Relaxed structures from a DFT study of these cases:
- HfCl4 adsorbed on a full inhibitor layer of butanethiol (bound by BuSH → C4H9S* + ½ H2; 6.1 per nm²), less one molecule per cell, on bare Cu(111)
- the reaction [C4H9S]* + HfCl4 → Cl* + [C4H9S]HfCl3 at a full inhibitor layer of butanethiol (bound by BuSH → C4H9S* + ½ H2; 6.1 per nm²) on bare Cu(111)
- the reaction [C4H9S]* + HfCl4 → Cl* + [C4H9S]HfCl3 at a full inhibitor layer of butanethiol (bound by BuSH → C4H9S* + ½ H2; 6.1 per nm²), less one molecule per cell, on bare Cu(111)
- the reaction HfCl4 → HfCl3* + Cl* at a full inhibitor layer of butanethiol (bound by BuSH → C4H9S* + ½ H2; 6.1 per nm²) on bare Cu(111)
- HfCl4 adsorbed on a full inhibitor layer of butanethiol (bound by BuSH → C4H9S* + ½ H2; 6.1 per nm²) on bare Cu(111)

They can include metastable forms and reference structures, such as a clean host or a free molecule. Learned potentials proposed many of the starting structures, and made any amorphous part.

A slab (C32Cu108H72S8), relaxed in r2SCAN+rVV10 with the first 54 atoms held:
220
Lattice="13.0813 0 0 -6.5407 11.3288 0 0 0 27.5" pbc="T T F"
Cu 2.907 0 6
Cu 7.267 0 6
Cu 11.628 0 6
Cu 0.727 1.259 6
Cu 5.087 1.259 6
Cu 9.448 1.259 6
Cu -1.454 2.518 6
Cu 2.907 2.518 6
Cu 7.267 2.518 6
Cu 0.727 3.776 6
Cu 5.087 3.776 6
Cu 9.448 3.776 6
Cu -1.454 5.035 6
Cu 2.907 5.035 6
Cu 7.267 5.035 6
Cu -3.634 6.294 6
Cu 0.727 6.294 6
Cu 5.087 6.294 6
Cu -1.454 7.553 6
Cu 2.907 7.553 6
Cu 7.267 7.553 6
Cu -3.634 8.811 6
Cu 0.727 8.811 6
Cu 5.087 8.811 6
Cu -5.814 10.07 6
Cu -1.453 10.07 6
Cu 2.907 10.07 6
Cu 1.454 0 8.055
Cu 5.814 0 8.055
Cu 10.174 0 8.055
Cu -0.727 1.259 8.055
Cu 3.634 1.259 8.055
Cu 7.994 1.259 8.055
Cu 1.454 2.518 8.055
Cu 5.814 2.518 8.055
Cu 10.174 2.518 8.055
Cu -0.727 3.776 8.055
Cu 3.634 3.776 8.055
Cu 7.994 3.776 8.055
Cu -2.907 5.035 8.055
Cu 1.454 5.035 8.055
Cu 5.814 5.035 8.055
Cu -0.727 6.294 8.055
Cu 3.634 6.294 8.055
Cu 7.994 6.294 8.055
Cu -2.907 7.553 8.055
Cu 1.454 7.553 8.055
Cu 5.814 7.553 8.055
Cu -5.087 8.811 8.055
Cu -0.727 8.811 8.055
Cu 3.634 8.811 8.055
Cu -2.907 10.07 8.055
Cu 1.454 10.07 8.055
Cu 5.814 10.07 8.055
Cu 2.17 1.248 10.138
Cu 6.529 1.244 10.134
Cu 10.888 1.246 10.137
Cu -0.01 2.504 10.075
Cu 4.358 2.524 10.113
Cu 8.717 2.522 10.101
Cu 2.182 3.749 10.094
Cu 6.523 3.746 10.105
Cu 10.892 3.749 10.101
Cu -0.038 5.024 10.088
Cu 4.354 5.024 10.103
Cu 8.717 5.025 10.106
Cu -2.191 6.299 10.1
Cu 2.181 6.299 10.093
Cu 6.521 6.301 10.104
Cu -0.008 7.543 10.076
Cu 4.358 7.523 10.114
Cu 8.719 7.526 10.102
Cu -2.191 8.803 10.135
Cu 2.17 8.802 10.138
Cu 6.53 8.805 10.133
Cu -4.359 10.065 10.091
Cu 0.004 10.064 10.101
Cu 4.364 10.066 10.094
Cu -2.176 11.313 10.094
Cu 2.182 11.314 10.093
Cu 6.545 11.312 10.102
Cu 5.086 1.276 12.143
Cu 9.454 1.266 12.143
Cu 0.721 3.803 12.093
Cu -1.45 5.026 12.137
Cu 2.863 5.027 12.102
Cu 7.277 5.026 12.074
Cu 0.722 6.248 12.093
Cu -3.626 8.79 12.141
Cu 5.087 8.777 12.142
Cu -5.807 10.117 12.143
Cu -1.443 10.115 12.145
Cu 2.912 10.114 12.133
Cu -3.628 11.267 12.13
Cu 0.734 11.261 12.141
Cu 5.096 11.264 12.149
Cu 0.726 1.288 12.153
Cu -1.434 2.57 12.15
Cu 2.876 2.599 12.183
Cu 7.267 2.581 12.157
Cu 9.464 3.748 12.177
Cu 5.094 3.776 12.201
Cu -3.616 6.305 12.18
Cu 5.095 6.276 12.203
Cu -1.433 7.481 12.15
Cu 2.875 7.453 12.181
Cu 7.266 7.47 12.154
Cu 0.725 8.765 12.153
S 3.548 1.235 13.886
S 7.918 1.245 13.891
S 12.27 1.244 13.914
S -0.819 8.803 13.914
S 3.548 8.81 13.885
S 7.924 8.797 13.889
S 9.916 5.025 14.028
S 4.95 5.026 14.094
H -1.067 4.147 14.881
H 7.053 4.135 14.925
H -1.083 5.925 14.894
H 7.053 5.904 14.934
C -1.667 5.029 15.126
H 0.996 0.363 15.24
H 9.718 0.377 15.231
H 5.312 2.184 15.207
C 6.455 5.018 15.169
H 5.309 7.844 15.199
H 1.01 9.634 15.241
H 5.351 9.617 15.249
H -3.361 9.653 15.241
H 5.343 0.411 15.25
C 9.059 1.242 15.347
C 4.697 1.289 15.333
H 0.963 2.13 15.285
H 9.662 2.15 15.268
H -3.414 7.88 15.26
H 0.942 7.868 15.272
C 4.701 8.742 15.329
C -4.019 8.786 15.347
C 0.345 1.232 15.361
C 0.342 8.777 15.357
H 7.631 0.295 16.641
C 8.259 1.194 16.633
C 3.913 1.309 16.63
C -2.123 5.014 16.573
C 6.021 5.01 16.625
C 3.918 8.72 16.628
C -4.82 8.819 16.633
H -5.455 9.713 16.647
H 11.999 0.292 16.657
H 3.224 0.455 16.653
C -0.449 1.187 16.652
H -1.136 2.041 16.689
H 7.569 2.044 16.661
H 3.288 2.209 16.66
H 10.327 4.133 16.744
H 3.288 7.824 16.655
H -1.147 7.986 16.686
H 7.577 7.963 16.655
C -0.448 8.83 16.65
H 3.235 9.578 16.655
H -1.068 9.734 16.659
H 5.387 4.134 16.809
H -2.768 5.883 16.756
H 5.385 5.883 16.818
H -0.33 4.145 17.394
H 7.829 4.134 17.402
H -0.34 5.896 17.402
H 7.831 5.88 17.406
C -0.971 5.016 17.572
C 7.197 5.007 17.598
H 1.138 0.346 17.838
H 5.448 0.371 17.81
H 9.832 0.355 17.84
H 5.507 2.115 17.832
H 9.784 2.103 17.847
H -3.29 7.911 17.843
H 5.512 7.902 17.821
H 1.15 9.646 17.838
H 5.458 9.647 17.81
H -3.252 9.659 17.845
C 0.444 1.193 17.889
C 9.148 1.211 17.873
C 4.817 1.265 17.858
H 1.071 2.091 17.879
H 1.062 7.902 17.872
C -3.932 8.8 17.873
C 0.447 8.808 17.886
C 4.825 8.754 17.854
C -1.477 5.007 19.009
C 6.741 5.005 19.051
H 12.116 0.228 19.231
H 7.713 0.303 19.228
H 3.361 0.419 19.229
C -0.351 1.131 19.186
C 8.351 1.19 19.17
C 4.037 1.277 19.166
H 7.701 2.066 19.244
H -2.092 4.123 19.2
H -2.101 5.882 19.208
H 3.439 7.832 19.244
H 7.705 7.931 19.238
C 4.048 8.736 19.163
C -4.729 8.81 19.17
C -0.347 8.873 19.184
H 3.373 9.594 19.232
H -5.369 9.694 19.235
H -0.949 9.785 19.233
H -1.023 1.989 19.273
H 3.429 2.181 19.251
H 6.127 4.126 19.268
H 6.132 5.886 19.272
H -1.03 8.025 19.266
H -0.657 5.008 19.73
H 7.587 5.001 19.741
H 4.705 1.24 20.029
H 9.008 1.186 20.042
H -4.071 8.808 20.042
H 4.718 8.768 20.025
H 0.307 1.133 20.058
H 0.311 8.859 20.055

A slab (C32Cl4Cu108H72HfS8), relaxed in r2SCAN+rVV10 with the first 54 atoms held:
225
Lattice="13.0813 0 0 -6.5407 11.3288 0 0 0 30" pbc="T T F"
Cu 2.907 0 6
Cu 7.267 0 6
Cu 11.628 0 6
Cu 0.727 1.259 6
Cu 5.087 1.259 6
Cu 9.448 1.259 6
Cu -1.454 2.518 6
Cu 2.907 2.518 6
Cu 7.267 2.518 6
Cu 0.727 3.776 6
Cu 5.087 3.776 6
Cu 9.448 3.776 6
Cu -1.454 5.035 6
Cu 2.907 5.035 6
Cu 7.267 5.035 6
Cu -3.634 6.294 6
Cu 0.727 6.294 6
Cu 5.087 6.294 6
Cu -1.454 7.553 6
Cu 2.907 7.553 6
Cu 7.267 7.553 6
Cu -3.634 8.811 6
Cu 0.727 8.811 6
Cu 5.087 8.811 6
Cu -5.814 10.07 6
Cu -1.453 10.07 6
Cu 2.907 10.07 6
Cu 1.454 0 8.056
Cu 5.814 0 8.056
Cu 10.174 0 8.056
Cu -0.727 1.259 8.056
Cu 3.634 1.259 8.056
Cu 7.994 1.259 8.056
Cu 1.454 2.518 8.056
Cu 5.814 2.518 8.056
Cu 10.174 2.518 8.056
Cu -0.727 3.776 8.056
Cu 3.634 3.776 8.056
Cu 7.994 3.776 8.056
Cu -2.907 5.035 8.056
Cu 1.454 5.035 8.056
Cu 5.814 5.035 8.056
Cu -0.727 6.294 8.056
Cu 3.634 6.294 8.056
Cu 7.994 6.294 8.056
Cu -2.907 7.553 8.056
Cu 1.454 7.553 8.056
Cu 5.814 7.553 8.056
Cu -5.087 8.811 8.056
Cu -0.727 8.811 8.056
Cu 3.634 8.811 8.056
Cu -2.907 10.07 8.056
Cu 1.454 10.07 8.056
Cu 5.814 10.07 8.056
Cu 0.005 0.002 10.094
Cu 6.542 1.232 10.093
Cu 2.156 1.26 10.136
Cu 10.87 1.251 10.12
Cu -0.014 2.512 10.096
Cu 4.347 2.522 10.088
Cu 8.712 2.499 10.08
Cu 10.912 3.745 10.117
Cu 2.188 3.758 10.126
Cu 6.558 3.762 10.082
Cu -0.036 5.017 10.098
Cu 4.36 5.039 10.095
Cu 8.724 5.022 10.106
Cu -2.178 6.278 10.114
Cu 2.188 6.281 10.117
Cu 6.555 6.308 10.122
Cu -0.003 7.531 10.075
Cu 4.371 7.529 10.121
Cu 8.719 7.546 10.117
Cu -2.193 8.796 10.121
Cu 2.163 8.794 10.131
Cu 6.526 8.799 10.128
Cu 4.35 10.042 10.074
Cu -4.358 10.074 10.117
Cu -0.006 10.057 10.096
Cu -2.205 11.315 10.117
Cu 2.17 11.297 10.093
Cu 5.096 1.288 12.074
Cu 7.245 2.52 12.123
Cu 9.443 3.628 12.104
Cu 0.753 3.756 12.095
Cu 5.129 3.769 12.093
Cu 7.326 5.005 12.118
Cu 0.736 6.271 12.067
Cu -3.616 6.354 12.139
Cu -1.446 7.484 12.12
Cu -1.467 10.149 12.144
Cu 2.9 10.082 12.13
Cu 7.217 10.133 12.113
Cu 5.068 11.294 12.07
Cu 2.883 0.034 12.208
Cu 9.446 1.197 12.161
Cu 0.683 1.274 12.196
Cu 11.61 2.44 12.198
Cu 2.957 2.54 12.224
Cu -1.516 4.961 12.216
Cu 2.935 4.991 12.167
Cu 5.083 6.262 12.163
Cu 2.896 7.473 12.169
Cu 7.282 7.573 12.213
Cu 0.707 8.776 12.151
Cu 5.087 8.806 12.18
Cu -3.592 8.851 12.168
Cu 0.709 11.251 12.152
S 7.977 1.125 13.917
S 9.756 4.882 13.879
S -0.875 8.742 13.893
S 3.585 8.755 13.921
S 6.327 5.679 13.978
S -4.954 8.837 13.957
Cl 0.139 5.237 14.066
S 2.931 1.334 14.207
S -0.258 2.021 14.225
H 5.052 0.251 14.534
Cl 3.197 5.158 14.632
H 5.445 3.587 14.866
H 11.742 0.061 15.031
H 1.008 7.751 15.042
H 7.189 3.774 15.115
H -6.115 11.23 15.136
C 4.37 0.769 15.212
C 6.225 4.284 15.183
H 8.457 6.817 15.197
H 5.197 7.535 15.214
H 2.909 11.051 15.21
C 12.662 0.567 15.337
Hf 1.67 3.438 15.261
C 0.251 8.478 15.341
C 8.999 0.7 15.403
H -1.786 3.824 15.388
C -4.347 7.852 15.405
H -3.257 7.939 15.396
H 9.791 1.452 15.464
C -2.535 4.603 15.52
C 4.57 8.399 15.452
H 0.747 9.438 15.504
H 4.867 1.653 15.606
H 5.218 9.264 15.603
H -2.015 5.533 15.748
H -2.78 10.172 15.931
C -2.68 11.189 16.325
H -0.914 7.01 16.375
H 3.035 7.268 16.419
H 9.145 3.258 16.454
H 0.812 11.241 16.51
H 2.857 0.183 16.613
C 8.107 0.694 16.629
C 9.563 4.256 16.622
C 5.96 4.84 16.57
H 8.719 4.949 16.598
H 4.931 5.206 16.617
C -0.525 8.016 16.56
C 3.663 8.136 16.639
H 7.035 8.25 16.646
H 7.549 1.634 16.678
H 6.609 5.709 16.736
C 8.123 8.351 16.699
H -1.388 8.668 16.727
C -0.461 1.023 16.784
H 2.981 8.982 16.782
H -4.747 9.417 16.823
H 11.839 1.781 16.912
H 0.483 1.516 17.049
Cl 3.026 2.81 17.137
Cl 0.417 4.455 17.053
H -0.898 10.617 17.407
H 5.631 2.915 17.462
H 4.898 10.722 17.495
H 1.189 7.305 17.618
H 6.622 10.446 17.609
C -1.798 11.213 17.571
H 5.081 0.908 17.749
H 7.24 3.557 17.723
C 6.184 3.829 17.688
H 8.446 6.521 17.781
H 5.158 7.068 17.751
C 0.358 7.987 17.801
C 5.846 11.203 17.751
C 8.865 0.488 17.935
C 8.644 7.587 17.914
C 4.449 7.88 17.925
H 2.86 10.862 17.905
H 9.633 1.264 18.029
H -1.994 3.61 17.999
C 10.263 4.327 17.982
H -3.346 7.682 17.963
H 0.799 8.98 17.953
H -2.344 5.31 18.066
H 5.051 8.759 18.167
H -2.88 9.686 18.664
C -2.533 10.711 18.803
H -0.76 6.532 18.944
H 2.981 6.624 18.916
H 3.132 0.007 19.002
C 5.739 4.368 19.039
H 4.663 4.556 19.041
C -0.378 7.548 19.058
C 3.563 7.529 19.112
H 0.717 10.994 19.141
C 12.369 0.328 19.203
C 7.95 0.51 19.154
H 7.348 1.422 19.18
H 8.914 3.109 19.183
C 9.368 4.101 19.191
H 8.558 4.832 19.24
H 6.94 7.845 19.228
C 8.013 8.049 19.222
H 6.243 5.311 19.273
H -1.22 8.207 19.28
H 2.86 8.336 19.334
H 11.59 1.076 19.373
H -4.938 9.123 19.372
H 0.242 0.781 19.48
H -1.896 10.73 19.689
H 5.96 3.665 19.846
H 0.288 7.553 19.923
H 5.643 10.819 19.879
H 4.163 7.351 20.007
H 8.524 0.456 20.081
H 9.948 4.189 20.113
H 8.456 7.536 20.078

A slab (C32Cu108H72S8), relaxed in r2SCAN+rVV10 with the first 54 atoms held:
220
Lattice="13.0813 0 0 -6.5407 11.3288 0 0 0 27.5" pbc="T T F"
Cu 2.907 0 6
Cu 7.267 0 6
Cu 11.628 0 6
Cu 0.727 1.259 6
Cu 5.087 1.259 6
Cu 9.448 1.259 6
Cu -1.454 2.518 6
Cu 2.907 2.518 6
Cu 7.267 2.518 6
Cu 0.727 3.776 6
Cu 5.087 3.776 6
Cu 9.448 3.776 6
Cu -1.454 5.035 6
Cu 2.907 5.035 6
Cu 7.267 5.035 6
Cu -3.634 6.294 6
Cu 0.727 6.294 6
Cu 5.087 6.294 6
Cu -1.454 7.553 6
Cu 2.907 7.553 6
Cu 7.267 7.553 6
Cu -3.634 8.811 6
Cu 0.727 8.811 6
Cu 5.087 8.811 6
Cu -5.814 10.07 6
Cu -1.453 10.07 6
Cu 2.907 10.07 6
Cu 1.454 0 8.055
Cu 5.814 0 8.055
Cu 10.174 0 8.055
Cu -0.727 1.259 8.055
Cu 3.634 1.259 8.055
Cu 7.994 1.259 8.055
Cu 1.454 2.518 8.055
Cu 5.814 2.518 8.055
Cu 10.174 2.518 8.055
Cu -0.727 3.776 8.055
Cu 3.634 3.776 8.055
Cu 7.994 3.776 8.055
Cu -2.907 5.035 8.055
Cu 1.454 5.035 8.055
Cu 5.814 5.035 8.055
Cu -0.727 6.294 8.055
Cu 3.634 6.294 8.055
Cu 7.994 6.294 8.055
Cu -2.907 7.553 8.055
Cu 1.454 7.553 8.055
Cu 5.814 7.553 8.055
Cu -5.087 8.811 8.055
Cu -0.727 8.811 8.055
Cu 3.634 8.811 8.055
Cu -2.907 10.07 8.055
Cu 1.454 10.07 8.055
Cu 5.814 10.07 8.055
Cu 2.153 1.246 10.109
Cu 6.537 1.242 10.125
Cu 10.881 1.241 10.139
Cu -0.014 2.501 10.075
Cu 4.354 2.514 10.136
Cu 8.721 2.523 10.103
Cu 2.179 3.747 10.086
Cu 6.523 3.744 10.108
Cu 10.889 3.747 10.092
Cu -0.037 5.028 10.075
Cu 4.357 5.024 10.1
Cu 8.717 5.03 10.107
Cu -2.198 6.304 10.095
Cu 2.186 6.296 10.096
Cu 6.526 6.306 10.109
Cu -0.008 7.544 10.073
Cu 4.362 7.522 10.115
Cu 8.722 7.538 10.12
Cu -2.193 8.806 10.139
Cu 2.174 8.796 10.135
Cu 6.536 8.806 10.136
Cu -4.348 10.079 10.113
Cu 0.006 10.061 10.103
Cu 4.366 10.06 10.09
Cu -2.171 11.315 10.103
Cu 2.187 11.309 10.092
Cu 6.542 11.31 10.1
Cu -1.455 2.566 12.141
Cu 0.696 3.802 12.082
Cu -1.456 5.029 12.097
Cu 2.855 4.995 12.102
Cu 7.272 5.028 12.07
Cu 0.725 6.243 12.086
Cu -1.437 7.481 12.139
Cu 0.738 8.752 12.149
Cu 5.097 8.77 12.145
Cu -5.785 10.12 12.138
Cu 2.922 10.102 12.129
Cu 0.762 11.24 12.138
Cu 5.093 11.247 12.146
Cu 2.928 0.053 12.157
Cu 5.163 1.248 12.156
Cu 0.688 1.276 12.163
Cu 9.431 1.262 12.158
Cu 2.795 2.551 12.162
Cu 7.285 2.589 12.157
Cu 5.068 3.759 12.201
Cu 9.466 3.759 12.177
Cu -3.616 6.309 12.198
Cu 5.093 6.266 12.199
Cu 2.883 7.434 12.186
Cu 7.265 7.482 12.169
Cu -3.614 8.836 12.173
Cu -1.44 10.105 12.152
S 7.787 1.238 13.919
S 12.194 1.241 13.911
S 3.793 1.436 13.925
S 7.97 8.705 13.929
S -0.768 8.754 13.917
S 3.558 8.809 13.882
S 9.967 4.995 14.04
S 4.946 5.033 14.09
H -0.921 5.849 14.631
H -0.972 4.076 14.697
H 7.198 5.697 14.676
H 6.979 3.945 14.818
H -3.816 10.855 14.948
C 6.525 4.916 15.039
C -1.508 4.99 14.969
H -2.057 10.811 15.103
C 3.602 0.119 15.206
H 9.711 0.502 15.179
H 9.523 2.266 15.225
H 5.393 9.592 15.228
H 0.863 0.354 15.296
C 8.993 1.313 15.32
H 0.885 2.129 15.289
H 0.961 7.808 15.307
H 5.236 7.824 15.273
H -3.153 8.738 15.336
C 4.687 8.766 15.346
H 1.052 9.573 15.258
C 0.243 1.248 15.377
H -3.947 7.161 15.35
C -4.119 8.238 15.426
C 0.373 8.726 15.38
H 5.104 2.112 16.337
C -1.743 5.059 16.466
C 6.285 5.073 16.53
H 11.848 0.362 16.641
C 3.487 0.731 16.588
C -0.585 1.245 16.65
C 8.243 1.201 16.633
H 2.674 1.461 16.591
H 11.827 2.112 16.649
C 3.884 8.87 16.629
H -5.168 9.678 16.629
H 3.298 9.797 16.613
H 7.714 0.241 16.666
H 7.468 1.973 16.674
H -2.305 5.968 16.71
H 5.796 6.036 16.723
H -1.132 7.98 16.724
H 3.16 8.049 16.671
C -4.85 8.629 16.697
C -0.423 8.813 16.668
H -1.026 9.728 16.654
H -2.368 4.217 16.786
H 7.314 8.04 16.789
H 5.589 4.302 16.88
H 8.29 5.738 16.908
H 0.202 5.878 16.873
H 0.129 4.135 16.985
C 4.755 1.397 17.091
H 8.067 4.025 17.126
H 5.544 0.644 17.186
C -0.423 5.05 17.228
C 7.594 4.995 17.31
H -3.348 11.266 17.29
H 9.915 0.537 17.809
C 9.155 1.323 17.847
H 9.702 2.272 17.797
H -3.048 8.996 17.808
H 1.243 9.578 17.798
H 5.509 9.643 17.816
H 0.951 0.398 17.892
C 0.256 1.243 17.923
H 5.327 7.905 17.899
C -3.987 8.451 17.944
C 0.457 8.824 17.915
C 4.762 8.843 17.877
H 0.88 2.143 17.953
H 0.975 7.863 18.008
H -3.712 7.395 18.053
H 3.795 2.893 18.329
C 4.537 2.095 18.425
C -0.623 5.158 18.733
H 5.458 2.542 18.803
C 7.41 5.212 18.805
H -1.146 6.083 18.988
H 6.973 6.193 19.006
H -1.227 4.328 19.108
H -0.826 10.091 19.117
H 11.921 0.231 19.222
H 7.824 0.311 19.231
C -0.586 1.16 19.189
C 8.394 1.242 19.162
H 4.173 1.393 19.181
H 11.783 1.987 19.245
H 6.739 4.464 19.234
C -4.677 8.938 19.212
C 3.96 8.977 19.165
C -0.339 9.114 19.181
H 3.39 9.91 19.184
H -4.899 10.006 19.151
H 7.686 2.068 19.254
H 0.327 5.151 19.271
H 8.361 5.155 19.34
H 3.247 8.156 19.269
H -1.122 8.368 19.335
H 7.459 8.417 19.375
H 9.069 1.284 20.02
H 4.611 8.969 20.042
H 0.039 1.197 20.083
H -4.051 8.778 20.093
H 0.301 9.115 20.065

A slab (C28ClCu108H63S7), relaxed in r2SCAN+rVV10 with the first 54 atoms held:
207
Lattice="13.0813 0 0 -6.5407 11.3288 0 0 0 30" pbc="T T F"
Cu 2.907 0 6
Cu 7.267 0 6
Cu 11.628 0 6
Cu 0.727 1.259 6
Cu 5.087 1.259 6
Cu 9.448 1.259 6
Cu -1.454 2.518 6
Cu 2.907 2.518 6
Cu 7.267 2.518 6
Cu 0.727 3.776 6
Cu 5.087 3.776 6
Cu 9.448 3.776 6
Cu -1.454 5.035 6
Cu 2.907 5.035 6
Cu 7.267 5.035 6
Cu -3.634 6.294 6
Cu 0.727 6.294 6
Cu 5.087 6.294 6
Cu -1.454 7.553 6
Cu 2.907 7.553 6
Cu 7.267 7.553 6
Cu -3.634 8.811 6
Cu 0.727 8.811 6
Cu 5.087 8.811 6
Cu -5.814 10.07 6
Cu -1.453 10.07 6
Cu 2.907 10.07 6
Cu 1.454 0 8.056
Cu 5.814 0 8.056
Cu 10.174 0 8.056
Cu -0.727 1.259 8.056
Cu 3.634 1.259 8.056
Cu 7.994 1.259 8.056
Cu 1.454 2.518 8.056
Cu 5.814 2.518 8.056
Cu 10.174 2.518 8.056
Cu -0.727 3.776 8.056
Cu 3.634 3.776 8.056
Cu 7.994 3.776 8.056
Cu -2.907 5.035 8.056
Cu 1.454 5.035 8.056
Cu 5.814 5.035 8.056
Cu -0.727 6.294 8.056
Cu 3.634 6.294 8.056
Cu 7.994 6.294 8.056
Cu -2.907 7.553 8.056
Cu 1.454 7.553 8.056
Cu 5.814 7.553 8.056
Cu -5.087 8.811 8.056
Cu -0.727 8.811 8.056
Cu 3.634 8.811 8.056
Cu -2.907 10.07 8.056
Cu 1.454 10.07 8.056
Cu 5.814 10.07 8.056
Cu 6.532 1.244 10.142
Cu 10.896 1.24 10.12
Cu 2.155 1.264 10.126
Cu -0.003 2.519 10.107
Cu 4.35 2.499 10.09
Cu 8.719 2.502 10.101
Cu 2.178 3.748 10.129
Cu 6.543 3.747 10.084
Cu 10.893 3.752 10.092
Cu -0.024 5.019 10.125
Cu 4.33 5.021 10.095
Cu 8.729 5.026 10.109
Cu -2.194 6.287 10.101
Cu 2.176 6.287 10.123
Cu 6.547 6.306 10.084
Cu -0.008 7.517 10.096
Cu 4.35 7.547 10.089
Cu 8.725 7.537 10.118
Cu -2.196 8.806 10.131
Cu 2.155 8.777 10.112
Cu -4.364 10.066 10.078
Cu -0.001 10.051 10.099
Cu 4.374 10.05 10.107
Cu -2.158 11.313 10.115
Cu 2.174 11.31 10.072
Cu 6.543 11.321 10.101
Cu 6.529 8.806 10.15
Cu 2.916 0.007 12.076
Cu 9.476 1.216 12.131
Cu -1.451 2.559 12.127
Cu 9.448 3.725 12.14
Cu 5.108 3.802 12.088
Cu 2.95 5.014 12.15
Cu 7.263 5.037 12.085
Cu 5.105 6.255 12.07
Cu -1.456 7.513 12.119
Cu 0.727 8.76 12.147
Cu 2.894 10.04 12.063
Cu -5.789 10.124 12.137
Cu 0.738 11.248 12.131
Cu 5.066 11.219 12.149
Cu 0.739 1.271 12.19
Cu 5.114 1.27 12.191
Cu 2.911 2.498 12.214
Cu 7.258 2.616 12.161
Cu 0.724 3.765 12.157
Cu -1.483 5.023 12.159
Cu -3.632 6.325 12.196
Cu 0.71 6.273 12.154
Cu 2.901 7.528 12.189
Cu 7.264 7.463 12.175
Cu -3.633 8.836 12.165
Cu 5.107 8.754 12.216
Cu -1.464 10.112 12.187
S 7.98 1.302 13.83
S 12.26 1.13 13.878
S 7.903 8.759 13.915
S 10.098 5.066 13.981
S -0.702 8.915 13.957
S 4.163 2.101 14.078
Cl 1.528 5.046 14.075
S 3.935 8.211 14.092
H 4.579 5.878 14.329
H 2.734 0.219 14.547
H 1.468 9.678 14.742
H -0.996 6.141 14.881
C 4.738 6.777 14.94
H 5.81 6.984 14.964
C 3.591 0.646 15.075
H -3.142 8.138 15.082
H -5.8 11.114 15.097
H -2.148 11.231 15.057
H 9.754 2.169 15.192
C 0.5 9.546 15.227
C -1.786 5.534 15.323
C 0.025 0.547 15.41
C 8.925 1.491 15.401
H -0.617 3.737 15.378
C -4.116 8.498 15.413
H 0.126 10.53 15.525
H 9.329 0.5 15.625
H 0.561 1.412 15.801
H -3.981 9.491 15.851
H 5.015 10.5 15.949
H -2.368 6.164 15.999
H 8.291 6.538 15.951
H 0.955 7.622 16.044
C -1.228 4.336 16.061
H 7.593 2.968 16.203
H 3.097 6.402 16.267
C 4.181 6.549 16.329
H -2.048 3.692 16.399
H 4.64 4.453 16.352
C 8.304 7.544 16.389
C 0.611 8.599 16.402
C 5.585 11.311 16.418
C 3.217 1.029 16.496
H 2.584 1.924 16.476
C 8.016 2 16.5
H 7.256 7.829 16.543
H 7.168 1.318 16.613
H 11.407 0.754 16.712
H 2.595 0.223 16.91
H 0.4 5.445 16.922
H 4.348 7.44 16.948
H -0.375 8.442 16.857
C 4.828 5.33 16.982
H 5.916 5.467 17.001
H 2.572 9.258 16.967
H 4.961 2.136 17.106
C -0.399 4.779 17.264
H 5.065 0.407 17.398
C 4.385 1.268 17.442
H 0.91 3.061 17.387
C 1.59 9.14 17.441
H 7.056 10.048 17.35
H -2.983 7.416 17.587
H 9.539 2.878 17.748
C -4.062 7.527 17.74
H 1.274 10.145 17.749
C 6.305 10.785 17.658
C 8.739 2.134 17.837
H -1.03 5.371 17.938
C 0.203 3.603 18.019
H 0.317 0.276 18.134
H 9.229 1.184 18.082
H 8.686 5.435 18.181
H -4.197 8.5 18.228
H 4.828 9.301 18.213
H -0.572 2.897 18.332
H 3.237 4.878 18.38
C 4.31 5.087 18.392
H 2.024 7.234 18.378
C 8.51 6.411 18.641
H 7.259 3.452 18.72
C 1.703 8.239 18.662
C 5.348 10.152 18.659
H 7.434 6.504 18.813
C 3.899 1.468 18.871
H 3.191 2.298 18.927
H 0.739 3.929 18.913
H 4.807 4.238 18.864
C 7.789 2.526 18.961
H 4.468 5.964 19.026
H 4.588 10.869 18.981
H 7.038 1.749 19.117
H 3.386 0.573 19.235
H 0.74 8.147 19.171
H 2.426 8.629 19.382
H 5.871 9.796 19.549
H 4.718 1.685 19.558
H 9.007 6.417 19.613
H 8.319 2.678 19.903

A molecule (C4Cl3H9HfS), relaxed in r2SCAN+rVV10:
18
C4Cl3H9HfS
C 1.622 0.173 2.414
C 0.939 -0.567 1.272
C -0.3 0.169 0.771
C -0.974 -0.573 -0.369
S -2.46 0.319 -1.008
H 2.507 -0.362 2.761
H 1.935 1.17 2.101
H 0.947 0.289 3.265
H 0.658 -1.574 1.597
H 1.641 -0.694 0.442
H -1.018 0.299 1.585
H -0.023 1.172 0.432
H -1.315 -1.567 -0.075
H -0.233 -0.752 -1.17
Hf -1.253 0.557 -3.026
Cl -2.579 1.802 -4.438
Cl 0.742 1.669 -2.599
Cl -0.836 -1.529 -3.955
